Relaxed point defects in InGa5Al2N8 (I-4m2)

Each is one defect in a periodic cell, named by the atoms that it adds and removes. Nearby atoms may have rearranged, and its site needn't be the most stable one. Unless it was free, the lattice is the bulk crystal's, which may come from another functional.

N in place of one Al atom (Al11Ga30In6N49, charge -1, atomic moments summing to 0.7 μB), loosely relaxed in r2SCAN+rVV10:
96
Lattice="-6.3959 0 -9.0384 -3.1979 9.5938 -4.5192 9.5938 3.1979 -4.5192" pbc="T T T"
Ga -1.605 11.23 -15.812
Ga 1.602 11.197 -15.785
N -0.025 8.018 -14.67
N -3.198 11.324 -14.708
N -0.011 11.15 -14.648
In 3.199 3.437 -13.55
In -3.211 9.585 -13.552
Al -0.003 9.575 -13.551
Ga 0.008 6.393 -13.507
Al -6.412 9.599 -13.533
Al 3.21 12.699 -13.522
N -4.772 6.399 -12.468
N 1.476 3.231 -12.387
N -1.69 6.389 -12.441
N -7.881 9.598 -12.369
N -4.94 9.572 -12.376
N -1.477 9.576 -12.391
N 1.475 9.552 -12.404
N 1.469 6.391 -12.329
Ga -4.725 4.774 -11.377
Ga -1.598 1.621 -11.271
Ga -1.598 4.795 -11.272
Ga 1.573 4.839 -11.274
Ga 1.574 7.95 -11.285
Ga -4.819 7.978 -11.277
Ga -1.603 7.986 -11.284
Ga 1.613 11.144 -11.314
Ga -1.594 11.168 -11.292
Ga 4.803 11.188 -11.267
Ga 4.815 4.788 -11.228
Ga 4.812 8.007 -11.228
N -6.414 4.441 -10.369
N -0.031 4.644 -10.159
N -6.399 7.991 -10.15
N -0.033 8.138 -10.172
N 0.014 11.04 -10.221
N -3.212 1.573 -10.123
N -3.221 4.831 -10.126
N 3.183 4.815 -10.1
N -3.215 7.954 -10.13
N 3.178 7.978 -10.102
N 3.191 11.234 -10.128
N -5.901 3.2 -9.876
Ga -3.273 3.204 -8.96
Al -0.006 3.19 -9.009
Ga 3.192 3.189 -9.02
In -6.392 6.151 -9.04
Al -3.218 6.394 -9.012
In -0.026 6.395 -9.036
Al 3.178 6.398 -9.03
Ga -3.205 9.589 -9.027
Al -0.001 9.594 -9.035
Ga 3.187 9.603 -9.019
Al 6.4 9.684 -9
N -1.536 3.189 -7.898
N 1.567 3.183 -7.908
N 4.833 3.17 -7.916
N -4.688 6.39 -7.85
N 1.706 6.401 -7.865
N 4.667 6.398 -7.889
N -4.821 9.585 -7.894
N -1.565 9.597 -7.929
N 1.549 9.613 -7.91
N 4.825 9.621 -7.912
N -1.751 6.416 -7.848
N -4.557 3.199 -7.598
Ga -1.618 1.579 -6.763
Ga -1.624 4.809 -6.767
Ga 1.592 4.805 -6.78
Ga 4.793 4.806 -6.801
Ga 7.913 4.852 -6.84
Ga 7.906 7.934 -6.843
Ga -1.623 8.009 -6.754
Ga 1.585 7.995 -6.776
Ga 4.778 7.991 -6.793
N 3.198 4.939 -5.707
N 3.185 7.867 -5.698
N -3.162 1.358 -5.622
N 0.006 1.615 -5.622
N -0.002 4.771 -5.625
N 6.377 4.767 -5.628
N -3.165 5.032 -5.618
N -3.203 7.996 -5.629
N -0.013 8.038 -5.611
In -3.252 3.195 -4.633
In 3.25 3.195 -4.58
Al -0.003 3.195 -4.547
Al 6.402 3.211 -4.505
Ga -0.018 6.397 -4.516
Al 3.19 6.402 -4.537
N -1.521 3.193 -3.451
N 1.509 3.196 -3.435
N -1.628 6.402 -3.375
N 4.927 3.205 -3.342
Ga 1.669 1.628 -2.326
N -0.021 1.954 -1.314

N in place of one Al atom (Al11Ga30In6N49, charge -3, atomic moments summing to 0.7 μB), loosely relaxed in r2SCAN+rVV10:
96
Lattice="-6.3959 0 -9.0384 -3.1979 9.5938 -4.5192 9.5938 3.1979 -4.5192" pbc="T T T"
Ga -1.596 11.157 -15.798
N -0.008 8.043 -14.69
N -3.192 11.302 -14.696
N 0.001 11.142 -14.639
In 3.123 3.513 -13.589
Ga 0.011 6.393 -13.616
Al -6.451 9.638 -13.544
In -3.224 9.575 -13.529
Al 0.02 9.572 -13.549
N 2.591 5.599 -12.567
N -4.741 6.424 -12.497
N -1.637 6.391 -12.476
N -4.962 9.6 -12.386
N -1.468 9.583 -12.394
N 1.486 9.568 -12.386
N -7.931 9.654 -12.399
N 1.439 3.113 -12.347
N 1.446 6.389 -12.321
Ga -1.58 1.616 -11.292
Ga -4.824 4.778 -11.31
Ga -1.583 4.796 -11.301
Ga 4.705 4.889 -11.326
Ga -8.008 8.048 -11.325
Ga -4.832 7.987 -11.299
Ga -1.596 7.984 -11.303
Ga 1.621 7.992 -11.266
Ga -1.598 11.166 -11.275
Ga 1.635 11.155 -11.308
Ga 1.634 4.636 -11.157
N -6.402 4.71 -10.348
N -3.178 1.584 -10.168
N -0.018 4.632 -10.154
N -3.179 4.846 -10.164
N -3.204 7.952 -10.164
N -6.427 8.095 -10.218
N -0.001 8.118 -10.216
N 0.028 11.05 -10.226
N 3.219 7.953 -10.123
N 3.207 11.225 -10.14
N 3.206 4.787 -9.984
In -6.388 6.279 -9.083
Al -6.412 9.557 -9.074
Al 0.026 9.58 -9.069
Ga -3.201 3.218 -9.021
Al 0.009 3.168 -8.999
Ga 3.226 3.156 -8.973
Al -3.215 6.396 -9.036
In -0.018 6.397 -9.04
Al 3.196 6.392 -9
Ga -3.199 9.588 -9.023
Ga 3.222 9.595 -9.041
N -1.505 9.543 -8.011
N -4.874 9.551 -8.006
N -1.508 3.196 -7.905
N 1.577 3.176 -7.897
N 4.857 3.164 -7.906
N -4.678 6.433 -7.876
N -1.743 6.415 -7.866
N 1.708 6.415 -7.858
N 4.68 6.401 -7.868
N 1.581 9.606 -7.942
N 4.835 9.587 -7.927
N -4.526 3.267 -7.739
Ga -1.649 1.599 -6.757
Ga -4.75 4.831 -6.788
Ga -1.617 4.816 -6.773
Ga 1.601 4.809 -6.774
Ga 4.826 4.798 -6.803
Ga -4.772 8.026 -6.786
Ga -1.643 8.032 -6.759
Ga 1.586 8.013 -6.771
Ga 4.805 7.991 -6.793
N -3.232 1.437 -5.672
N 6.417 4.743 -5.65
N 3.223 4.943 -5.721
N -3.171 5.021 -5.651
N 3.201 7.876 -5.704
N -3.218 7.958 -5.65
N -0.003 1.628 -5.62
N 0.006 4.784 -5.63
N -0.011 8.066 -5.624
In -3.237 3.222 -4.61
In 3.243 3.206 -4.568
Al -0.001 3.209 -4.516
Al 6.424 3.19 -4.508
Ga -0.01 6.422 -4.513
Al 3.202 6.403 -4.545
Al -3.192 6.484 -4.521
N -1.523 3.236 -3.443
N 1.524 3.228 -3.441
N 4.941 3.204 -3.361
N -1.65 6.457 -3.435
Ga -1.589 1.617 -2.372
Ga 1.641 1.61 -2.36
Ga -1.568 4.801 -2.297
N 0.03 1.566 -1.584

N in place of one In atom (Al12Ga30In5N49, charge +2), loosely relaxed in r2SCAN+rVV10:
96
Lattice="-6.3959 0 -9.0384 -3.1979 9.5938 -4.5192 9.5938 3.1979 -4.5192" pbc="T T T"
Ga -1.528 11.183 -15.858
Ga 1.512 11.175 -15.857
Ga 1.605 7.948 -15.783
N -3.137 11.351 -14.787
N -0.005 8.029 -14.657
N -0.009 11.161 -14.655
Ga -0.013 6.401 -13.552
Al -6.488 9.595 -13.627
In -3.251 9.618 -13.573
N 3.188 3.198 -13.548
Al 3.205 6.319 -13.484
Al -0.021 9.588 -13.54
N 1.918 3.197 -12.689
N -8.32 9.592 -12.69
N -1.638 6.395 -12.452
N 1.631 6.392 -12.453
N -4.774 6.369 -12.435
N -5.046 9.606 -12.422
N -1.514 9.599 -12.399
N 1.466 9.59 -12.395
Ga -4.789 4.766 -11.271
Ga -1.562 4.799 -11.313
Ga 1.675 4.809 -11.336
Ga 4.72 4.815 -11.338
Ga -4.838 8 -11.326
Ga -1.618 8.002 -11.307
Ga 1.576 8.003 -11.292
Ga 4.801 8.034 -11.27
Ga -1.607 11.186 -11.294
Ga 1.576 11.183 -11.298
Ga 4.774 11.266 -11.262
N 0.066 4.653 -10.264
N -6.471 8.133 -10.273
N -3.18 1.574 -10.152
N -6.384 4.568 -10.168
N -3.236 7.964 -10.161
N -0.024 8.108 -10.206
N -0.011 11.06 -10.195
N -3.17 4.847 -10.133
N 3.198 4.828 -10.135
N 3.187 7.951 -10.141
N 3.193 11.218 -10.139
Al 0.034 3.206 -9.062
Al 6.351 3.2 -9.078
In -6.397 6.386 -9.054
Ga -3.221 9.589 -9.062
Ga -3.175 3.216 -9.039
Ga 3.191 3.197 -9.016
Al -3.202 6.425 -9.019
In -0.019 6.378 -9.032
Al 3.19 6.396 -9.014
Al -0.012 9.58 -9.05
Ga 3.178 9.578 -9.034
Al 6.392 9.665 -8.96
N -4.862 9.589 -7.959
N -4.815 3.217 -7.922
N -1.543 3.223 -7.944
N 1.564 3.195 -7.923
N 4.828 3.196 -7.927
N 1.711 6.375 -7.859
N 4.673 6.391 -7.864
N -1.588 9.582 -7.937
N 1.547 9.582 -7.926
N 4.817 9.59 -7.928
N -1.756 6.448 -7.807
N -4.663 6.459 -7.823
Ga -1.628 1.607 -6.802
Ga -1.596 4.818 -6.752
Ga 1.603 4.783 -6.753
Ga 4.776 4.796 -6.768
Ga 1.594 7.97 -6.774
Ga 4.778 7.979 -6.76
Ga 1.638 11.197 -6.801
Ga 7.979 4.711 -6.739
Ga -1.605 8.058 -6.732
N -3.263 1.47 -5.751
N 3.193 4.898 -5.651
N 3.178 7.864 -5.673
N -0.03 1.626 -5.632
N -0.004 4.73 -5.589
N 6.398 4.762 -5.621
N -3.194 5.019 -5.647
N -0.02 8.013 -5.612
N -3.21 8.295 -5.389
Al 6.481 3.195 -4.581
In -3.189 3.208 -4.52
Al 0.006 3.157 -4.483
In 3.225 3.172 -4.466
Ga 0 6.368 -4.503
Al 3.19 6.387 -4.512
N 5.043 3.198 -3.369
N -1.634 6.367 -3.391
N -1.454 3.121 -3.29
N 1.462 3.123 -3.271
Ga 1.607 1.511 -2.209
N -0.001 1.281 -0.866

N in place of one In atom (Al12Ga30In5N49, charge -2), loosely relaxed in r2SCAN+rVV10:
96
Lattice="-6.3959 0 -9.0384 -3.1979 9.5938 -4.5192 9.5938 3.1979 -4.5192" pbc="T T T"
Ga 1.452 11.304 -15.992
Ga -1.627 11.187 -15.883
Ga 1.623 7.956 -15.778
N -0.014 8.007 -14.667
N -0.033 11.147 -14.688
N -3.209 11.279 -14.708
Ga 0.021 6.366 -13.563
Al -6.465 9.639 -13.628
In -3.258 9.565 -13.558
Al -0.019 9.587 -13.585
Al 3.177 12.783 -13.58
N -1.632 6.381 -12.469
N 1.646 6.382 -12.47
N 1.385 3.072 -12.426
N -4.77 6.369 -12.449
N -5.024 9.591 -12.407
N -1.501 9.577 -12.415
N 1.45 9.573 -12.421
Ga 1.711 4.648 -11.483
Ga -4.798 4.758 -11.276
Ga -1.553 4.768 -11.32
Ga -4.854 7.995 -11.318
Ga -1.603 7.983 -11.316
Ga 1.6 7.97 -11.33
Ga -1.612 11.171 -11.316
Ga 1.584 11.158 -11.318
Ga 4.855 11.213 -11.213
N 0.051 4.638 -10.256
N -6.502 8.161 -10.302
N -3.15 1.601 -10.176
N -6.372 4.602 -10.156
N -3.17 4.849 -10.163
N 3.214 4.827 -10.161
N 3.198 7.948 -10.155
N -3.225 7.957 -10.174
N -0.002 8.102 -10.228
N -0.022 11.034 -10.228
N 3.158 11.191 -10.173
Al 0.024 3.187 -9.081
Ga 3.195 3.189 -9.074
In 0 6.35 -9.079
In -6.415 6.419 -9.085
Al 3.194 6.375 -9.051
Al -0.008 9.564 -9.059
Ga -3.151 3.231 -9.045
Al -3.202 6.405 -9.032
In 6.437 6.386 -8.975
Ga -3.214 9.577 -9.035
Ga 3.194 9.582 -9.046
Al 6.387 9.657 -9.043
Al -6.3 3.108 -8.929
N -6.036 1.071 -8.623
N -4.893 0.299 -8.156
N -4.853 9.559 -7.952
N -1.561 9.57 -7.955
N -1.526 3.202 -7.937
N 1.569 3.185 -7.941
N 4.818 3.177 -7.944
N -4.715 3.326 -7.887
N -4.687 6.444 -7.891
N -1.722 6.393 -7.88
N 1.72 6.379 -7.881
N 4.66 6.361 -7.872
N 4.814 9.534 -7.934
N 1.551 9.577 -7.943
Ga -1.622 1.597 -6.793
Ga -4.782 1.707 -6.785
Ga -1.608 4.808 -6.771
Ga 1.594 4.784 -6.784
Ga 4.795 4.77 -6.776
Ga -4.753 4.88 -6.754
Ga 1.582 7.973 -6.79
Ga 4.778 7.963 -6.784
Ga 1.634 11.201 -6.805
Ga -1.681 7.998 -6.721
Ga 8.076 4.651 -6.638
N -3.198 1.48 -5.682
N 3.185 4.898 -5.686
N 3.177 7.833 -5.687
N -0.016 1.62 -5.634
N -0.002 4.734 -5.605
N 6.386 4.724 -5.618
N -3.17 4.921 -5.636
N -3.197 7.917 -5.624
N -0.007 8.03 -5.627
Al 6.406 3.141 -4.516
Al -0.01 3.161 -4.484
In 3.164 3.161 -4.526
Ga -0.019 6.392 -4.515
Al 3.193 6.367 -4.524
N 4.885 3.185 -3.385
N -1.637 6.36 -3.404
N -1.428 3.101 -3.251
N 1.452 3.15 -3.322
Ga 1.632 1.541 -2.241
N 0.177 1.532 -0.973

N in place of one In atom (Al12Ga30In5N49, charge +1, atomic moments summing to 0.8 μB), loosely relaxed in r2SCAN+rVV10:
96
Lattice="-6.3959 0 -9.0384 -3.1979 9.5938 -4.5192 9.5938 3.1979 -4.5192" pbc="T T T"
N -0.008 12.542 -17.908
Ga 1.606 7.955 -15.789
Ga -1.543 11.137 -15.817
Ga 1.524 11.146 -15.823
N -3.155 11.331 -14.762
N -0.007 8.012 -14.647
N -0.008 11.126 -14.623
Al -6.531 9.596 -13.628
In -3.267 9.602 -13.555
Ga -0.001 6.378 -13.549
Al -0.017 9.563 -13.521
In 3.203 9.622 -13.54
N 1.929 3.078 -12.622
N -8.338 9.483 -12.632
N -1.637 6.389 -12.45
N 1.643 6.382 -12.459
N -4.77 6.401 -12.449
N -5.072 9.612 -12.427
N -1.519 9.588 -12.391
N 1.467 9.575 -12.375
Ga 1.694 4.773 -11.362
Ga 4.699 4.787 -11.372
Ga -4.792 4.798 -11.292
Ga -1.554 4.792 -11.308
Ga -4.845 8.014 -11.323
Ga -1.618 7.993 -11.299
Ga 1.584 7.978 -11.286
Ga 4.793 8.025 -11.28
Ga -1.608 11.182 -11.289
Ga 1.587 11.172 -11.286
Ga 4.803 11.284 -11.229
N 0.079 4.642 -10.266
N -6.461 8.146 -10.252
N -3.203 1.58 -10.163
N -6.379 4.674 -10.183
N -3.24 7.972 -10.161
N -0.022 8.105 -10.2
N -0.009 11.056 -10.194
N 3.2 4.807 -10.134
N -3.168 4.858 -10.137
N 3.191 7.939 -10.134
N 3.202 11.206 -10.129
Al 0.032 3.199 -9.058
Al 6.361 3.208 -9.063
Ga -3.223 9.603 -9.052
Al -6.392 3.168 -9.05
Ga -3.191 3.215 -9.047
Ga 3.197 3.178 -9.013
Al -3.204 6.434 -9.018
In -0.018 6.371 -9.034
Al 3.19 6.378 -9.019
Al -0.02 9.58 -9.038
Ga 3.183 9.567 -9.027
Al 6.387 9.613 -8.946
N -1.55 3.231 -7.951
N -4.829 3.22 -7.937
N 1.566 3.191 -7.921
N 4.831 3.184 -7.92
N 1.713 6.377 -7.863
N 4.67 6.372 -7.867
N -4.856 9.605 -7.946
N -1.594 9.604 -7.931
N 1.546 9.582 -7.927
N 4.81 9.55 -7.908
N -4.649 6.473 -7.804
N -1.757 6.468 -7.808
Ga -1.64 1.613 -6.808
Ga -1.605 4.83 -6.764
Ga 1.611 4.786 -6.758
Ga 4.8 4.785 -6.762
Ga 1.59 7.975 -6.777
Ga 4.78 7.951 -6.753
Ga 1.622 11.191 -6.789
Ga -1.63 8.081 -6.71
N -3.279 1.459 -5.766
N 3.206 4.909 -5.665
N -3.203 5.007 -5.664
N 3.175 7.861 -5.673
N -0.037 1.638 -5.64
N -0.005 4.76 -5.619
N 6.418 4.75 -5.622
N -0.023 8.017 -5.617
N -3.21 8.196 -5.301
Al 6.523 3.182 -4.569
In -3.211 3.201 -4.547
Al 0.004 3.196 -4.511
In 3.261 3.182 -4.487
Ga -0.006 6.38 -4.506
Al 3.193 6.388 -4.515
N -1.48 3.178 -3.36
N 1.491 3.201 -3.351
N 5.067 3.191 -3.364
N -1.633 6.357 -3.387
Ga -1.56 1.59 -2.232
Ga 1.553 1.604 -2.237
N 0 1.682 -1.131

N in place of one In atom (Al12Ga30In5N49, charge -1, atomic moments summing to 0.7 μB), loosely relaxed in r2SCAN+rVV10:
96
Lattice="-6.3959 0 -9.0384 -3.1979 9.5938 -4.5192 9.5938 3.1979 -4.5192" pbc="T T T"
Ga -1.603 11.214 -15.894
Ga 1.475 11.27 -15.948
Ga 1.611 7.969 -15.788
N -0.011 8.019 -14.665
N -0.021 11.165 -14.691
N -3.188 11.301 -14.731
Al -6.455 9.616 -13.652
Ga 0.011 6.382 -13.557
In -3.25 9.583 -13.571
Al -0.017 9.597 -13.579
Al 3.182 12.787 -13.574
Al 3.245 6.339 -13.469
N -4.772 6.365 -12.453
N -1.636 6.385 -12.465
N 1.636 6.388 -12.458
N 1.476 3.144 -12.441
N -5.025 9.591 -12.422
N -1.501 9.587 -12.416
N 1.454 9.584 -12.417
Ga 1.654 4.704 -11.4
Ga -4.799 4.756 -11.284
Ga -1.56 4.775 -11.317
Ga 4.793 4.874 -11.292
Ga -4.844 7.994 -11.33
Ga -1.607 7.992 -11.318
Ga 1.594 7.985 -11.32
Ga -1.608 11.175 -11.31
Ga 1.591 11.168 -11.307
N -6.489 8.162 -10.3
N -3.148 1.587 -10.182
N -6.383 4.607 -10.174
N 0.033 4.652 -10.235
N -3.178 4.835 -10.164
N 3.197 7.949 -10.154
N -3.23 7.955 -10.175
N -0.008 8.106 -10.228
N -0.016 11.04 -10.221
N 3.171 11.205 -10.161
N 3.206 4.832 -10.149
Ga -3.164 3.214 -9.052
Al 0.019 3.19 -9.073
Ga 3.194 3.198 -9.055
In -6.415 6.416 -9.085
In -0.006 6.369 -9.059
Al -0.006 9.566 -9.059
Al -3.207 6.396 -9.039
Al 3.196 6.384 -9.039
Ga -3.211 9.574 -9.041
Ga 3.198 9.586 -9.047
N -6.086 0.945 -8.641
N -4.911 0.225 -8.163
N -1.562 9.557 -7.958
N -1.539 3.193 -7.943
N 1.565 3.187 -7.937
N 4.825 3.184 -7.939
N -4.759 3.269 -7.91
N -4.69 6.426 -7.895
N -1.733 6.384 -7.88
N 1.721 6.378 -7.875
N 4.667 6.372 -7.867
N -4.842 9.572 -7.936
N 1.554 9.577 -7.944
N 4.819 9.556 -7.934
Ga -1.62 1.59 -6.798
Ga -4.767 4.85 -6.767
Ga -1.608 4.799 -6.775
Ga 1.599 4.784 -6.777
Ga 4.799 4.779 -6.773
Ga 1.588 7.973 -6.789
Ga 4.781 7.978 -6.785
Ga 1.642 11.198 -6.81
Ga 8.056 4.679 -6.661
Ga -4.74 8.001 -6.7
Ga -1.686 7.985 -6.726
N -3.205 1.47 -5.695
N -3.18 4.912 -5.65
N 3.193 4.898 -5.679
N 3.182 7.843 -5.687
N -0.017 1.617 -5.634
N -0.003 4.729 -5.603
N 6.403 4.738 -5.613
N -3.202 7.919 -5.628
N -0.01 8.015 -5.639
In -3.162 3.182 -4.468
Al -0.001 3.157 -4.487
In 3.185 3.162 -4.513
Al 6.441 3.16 -4.516
Ga -0.015 6.386 -4.522
Al 3.194 6.374 -4.526
Al -3.213 6.455 -4.54
N 4.925 3.19 -3.383
N -1.641 6.382 -3.412
N -1.428 3.112 -3.258
N 1.458 3.134 -3.311
Ga 1.646 1.516 -2.25
N 0.177 1.503 -0.947

Ga in place of one N atom (Al12Ga31In6N47, charge +2, atomic moments summing to 1.3 μB), loosely relaxed in r2SCAN+rVV10:
96
Lattice="-6.3959 0 -9.0384 -3.1979 9.5938 -4.5192 9.5938 3.1979 -4.5192" pbc="T T T"
Ga -1.639 11.195 -15.826
Ga 1.344 10.83 -15.73
N -0.002 8.017 -14.651
N -3.223 11.322 -14.728
N -0.121 11.09 -14.559
Al -6.192 9.608 -13.954
Ga -0.01 6.379 -13.55
Al 3.173 6.412 -13.582
In -3.167 9.594 -13.575
In 3.185 9.593 -13.564
Al -0.038 9.534 -13.478
In -9.34 9.582 -13.381
N -4.777 6.382 -12.492
N -1.65 6.396 -12.46
N 1.631 6.396 -12.452
N 1.558 3.198 -12.395
N -5.018 9.595 -12.426
N 1.472 9.595 -12.382
N -1.51 9.57 -12.344
Ga -7.086 9.591 -11.76
Ga -4.816 4.782 -11.325
Ga -1.612 4.8 -11.311
Ga 1.551 4.795 -11.302
Ga -4.762 7.932 -11.34
Ga -1.603 7.972 -11.284
Ga 1.589 7.992 -11.288
Ga 4.782 8.099 -11.297
Ga -1.593 11.192 -11.297
Ga 1.598 11.188 -11.283
Ga 4.824 11.233 -11.256
Ga 4.568 5.157 -11.205
N -3.169 1.643 -10.27
N -6.454 8.172 -10.3
N -6.409 4.678 -10.23
N -0.03 4.665 -10.218
N -3.225 4.847 -10.169
N -3.227 7.958 -10.161
N -0.008 8.115 -10.206
N -0.003 11.064 -10.211
N 3.09 4.885 -10.055
N 3.194 7.971 -10.138
N 3.209 11.24 -10.14
Ga -3.209 3.222 -9.072
Al -0.009 3.207 -9.058
Al -3.22 6.399 -9.051
Ga -3.215 9.592 -9.057
Al -0.01 9.592 -9.057
Al 6.374 9.575 -9.067
Ga 3.177 3.197 -9.018
Al 6.38 3.2 -8.988
In -0.011 6.384 -9.042
Al 3.171 6.441 -8.982
Ga 3.199 9.609 -9.043
N -1.584 3.21 -7.963
N -4.857 3.341 -7.972
N -1.583 9.593 -7.957
N 1.541 3.191 -7.933
N 4.821 3.196 -7.934
N -1.758 6.392 -7.897
N 1.707 6.383 -7.868
N 4.677 6.396 -7.873
N -4.684 6.474 -7.88
N -4.836 9.592 -7.94
N 1.561 9.601 -7.948
N 4.833 9.591 -7.934
Ga -1.559 1.658 -6.813
Ga -1.62 4.813 -6.802
Ga 1.593 4.792 -6.781
Ga 4.796 4.804 -6.771
Ga 7.983 7.887 -6.776
Ga -1.632 7.983 -6.823
Ga 1.64 7.971 -6.838
Ga 4.803 7.994 -6.778
N -3.241 1.425 -5.767
N -3.214 4.912 -5.708
N 3.193 4.924 -5.702
N 3.195 7.871 -5.696
N 0.016 7.971 -5.73
N -0.016 1.629 -5.643
N -0.025 4.747 -5.648
N 6.411 4.761 -5.633
N -3.16 7.903 -5.639
Ga -0.01 6.376 -4.554
In -3.193 3.197 -4.519
Al -0.005 3.194 -4.535
In 3.216 3.201 -4.529
Al 6.46 3.213 -4.527
Al 3.2 6.389 -4.548
N -1.658 6.246 -3.453
N -1.464 3.118 -3.358
N 1.462 3.203 -3.386
N 4.972 3.237 -3.397
Ga 1.569 1.615 -2.306
Ga 4.85 1.653 -2.347
Ga -1.566 1.558 -2.219
N 0.046 1.683 -1.111

Ga in place of one N atom (Al12Ga31In6N47, charge +4), loosely relaxed in r2SCAN+rVV10:
96
Lattice="-6.3959 0 -9.0384 -3.1979 9.5938 -4.5192 9.5938 3.1979 -4.5192" pbc="T T T"
Ga -1.637 11.192 -15.825
Ga 1.401 10.723 -15.623
N -3.217 11.319 -14.713
N 0.006 8.03 -14.647
N -0.083 11.12 -14.58
Al -6.076 9.607 -14.017
Al 3.179 6.409 -13.574
In -3.141 9.59 -13.575
Ga 0 6.385 -13.537
Al -0.035 9.537 -13.463
In 3.202 9.561 -13.517
In -9.384 9.593 -13.407
N -4.766 6.375 -12.48
N -1.639 6.403 -12.45
N 1.569 3.197 -12.381
N 1.646 6.399 -12.444
N -5.069 9.596 -12.414
N 1.475 9.603 -12.375
N -1.51 9.581 -12.335
Ga -6.902 9.585 -11.635
Ga -4.792 4.77 -11.315
Ga -1.594 4.808 -11.305
Ga 1.554 4.802 -11.302
Ga -4.72 7.892 -11.325
Ga -1.588 7.974 -11.275
Ga 1.593 7.991 -11.278
Ga 4.797 8.106 -11.28
Ga 1.604 11.186 -11.259
Ga 4.824 11.235 -11.24
Ga 4.612 5.267 -11.11
N -6.469 8.174 -10.299
N -3.181 1.637 -10.233
N -6.392 4.68 -10.221
N -0.011 4.665 -10.211
N -3.208 4.85 -10.159
N 0.001 8.119 -10.199
N 0.004 11.063 -10.197
N 3.13 4.856 -10.078
N -3.217 7.963 -10.147
N 3.207 7.958 -10.133
N 3.216 11.236 -10.126
Ga -3.176 3.236 -9.073
Al 0.01 3.213 -9.051
Al 6.374 9.582 -9.055
Ga 3.189 3.198 -8.984
Al -3.199 6.399 -9.04
In -0.01 6.387 -9.04
Al 3.169 6.434 -8.968
In 6.411 6.42 -8.996
Ga -3.202 9.593 -9.04
Al -0.004 9.591 -9.047
Ga 3.204 9.604 -9.032
Al 6.383 3.196 -8.929
N -1.568 3.22 -7.955
N -4.83 3.301 -7.971
N 1.554 3.189 -7.924
N 4.825 3.197 -7.91
N -1.747 6.396 -7.881
N 1.707 6.371 -7.861
N 4.677 6.386 -7.863
N -4.665 6.472 -7.869
N -4.827 9.595 -7.929
N -1.574 9.593 -7.945
N 1.563 9.595 -7.926
N 4.84 9.588 -7.921
Ga 1.618 1.604 -6.758
Ga -1.521 1.698 -6.803
Ga -1.602 4.824 -6.789
Ga 1.604 4.785 -6.767
Ga 7.996 7.882 -6.759
Ga -1.631 7.986 -6.82
Ga 1.646 7.955 -6.838
Ga 4.804 7.991 -6.768
Ga 4.802 4.804 -6.743
Ga 8.029 4.757 -6.722
N -3.266 1.41 -5.784
N -3.2 4.911 -5.694
N 3.198 4.924 -5.689
N 3.189 7.867 -5.682
N 0 7.977 -5.694
N -0.013 1.628 -5.629
N -0.015 4.747 -5.634
N 6.42 4.767 -5.618
N -3.15 7.908 -5.624
Ga 0.017 6.366 -4.551
Al 0.013 3.197 -4.522
In 3.227 3.201 -4.519
Al 6.462 3.214 -4.519
Al 3.215 6.382 -4.535
N 1.475 3.199 -3.373
N 4.98 3.237 -3.38
N -1.638 6.294 -3.447
N -1.451 3.123 -3.348
Ga 1.575 1.612 -2.306
Ga 4.862 1.658 -2.345
N 0.057 1.686 -1.107

Ga in place of one N atom (Al12Ga31In6N47, charge -2), loosely relaxed in r2SCAN+rVV10:
96
Lattice="-6.3959 0 -9.0384 -3.1979 9.5938 -4.5192 9.5938 3.1979 -4.5192" pbc="T T T"
Ga -1.615 11.199 -15.864
N -3.205 11.342 -14.754
N -0.051 11.1 -14.741
N 0.017 8.05 -14.64
In -3.152 9.639 -13.566
Al -3.199 6.444 -13.513
Ga 0.039 6.443 -13.517
Al -6.377 9.597 -13.535
Al 0.03 9.615 -13.534
In 3.166 9.662 -13.524
N 1.659 6.394 -12.45
N 1.471 3.203 -12.404
N -4.747 6.39 -12.443
N -1.621 6.422 -12.435
N 1.462 9.446 -12.353
N -7.856 9.598 -12.387
N -4.879 9.611 -12.409
N -1.445 9.605 -12.381
Ga -7.984 4.793 -11.283
Ga -4.808 4.794 -11.292
Ga -1.611 4.796 -11.319
Ga 1.575 4.802 -11.345
Ga 4.804 4.791 -11.279
Ga 1.625 7.922 -11.256
Ga -7.98 8.011 -11.278
Ga -4.727 7.991 -11.346
Ga -1.541 8.016 -11.283
Ga 4.806 8.001 -11.281
Ga 4.797 11.194 -11.283
Ga 1.595 10.99 -11.141
N -6.3 8.087 -10.308
N -6.39 4.696 -10.188
N -0.015 4.672 -10.243
N 3.139 4.894 -10.219
N 0.026 8.079 -10.16
N -3.189 1.565 -10.134
N -3.201 4.845 -10.145
N 3.216 7.938 -10.115
N -3.147 7.962 -10.146
N -0.071 10.953 -10.091
N 3.274 11.152 -10.028
Al -6.138 9.606 -9.205
Al -0.045 3.216 -9.08
Ga 3.051 3.203 -9.13
In -6.389 0.003 -9.04
Al -6.389 3.217 -9.039
Ga -3.216 3.208 -9.036
In -0.001 6.345 -9.01
In 6.357 6.326 -8.997
Al -3.198 6.403 -9.022
Al 3.207 6.376 -9.007
Al 0.018 9.522 -8.968
Ga 3.242 9.54 -8.985
Ga -3.085 9.6 -9.035
Al 6.404 9.576 -9.025
N -1.576 3.24 -7.973
N -4.833 3.21 -7.93
N 1.426 3.2 -7.93
Ga 4.882 3.181 -7.903
N -4.668 6.398 -7.865
N 1.728 6.381 -7.851
N -4.67 9.594 -7.938
N -1.513 9.561 -7.868
N 1.59 9.559 -7.893
N 4.86 9.593 -7.917
N -1.734 6.39 -7.848
N 4.648 6.531 -7.833
Ga -1.528 1.645 -6.84
Ga 1.648 1.611 -6.781
Ga -1.616 4.793 -6.754
Ga 1.611 4.783 -6.765
Ga 7.996 4.795 -6.764
Ga -1.597 7.971 -6.736
Ga 1.628 7.963 -6.741
Ga 4.82 8.056 -6.739
Ga 4.785 4.982 -6.638
N -3.103 1.523 -5.801
N -3.197 4.898 -5.657
N -3.185 7.848 -5.662
N 3.218 7.894 -5.651
N 0.033 1.643 -5.625
N -0.011 4.754 -5.609
N 3.121 5.009 -5.59
N 0.018 8.02 -5.594
N 6.465 4.83 -5.521
In 3.214 3.191 -4.593
Al 0.003 3.194 -4.497
Al 6.392 3.197 -4.526
Ga 0.01 6.383 -4.494
N 1.488 3.196 -3.351
N 4.911 3.196 -3.365
N -1.624 6.39 -3.404
N -1.473 3.196 -3.341
Ga 1.605 1.608 -2.254
Ga 4.794 1.603 -2.273
N 0.022 1.742 -1.157
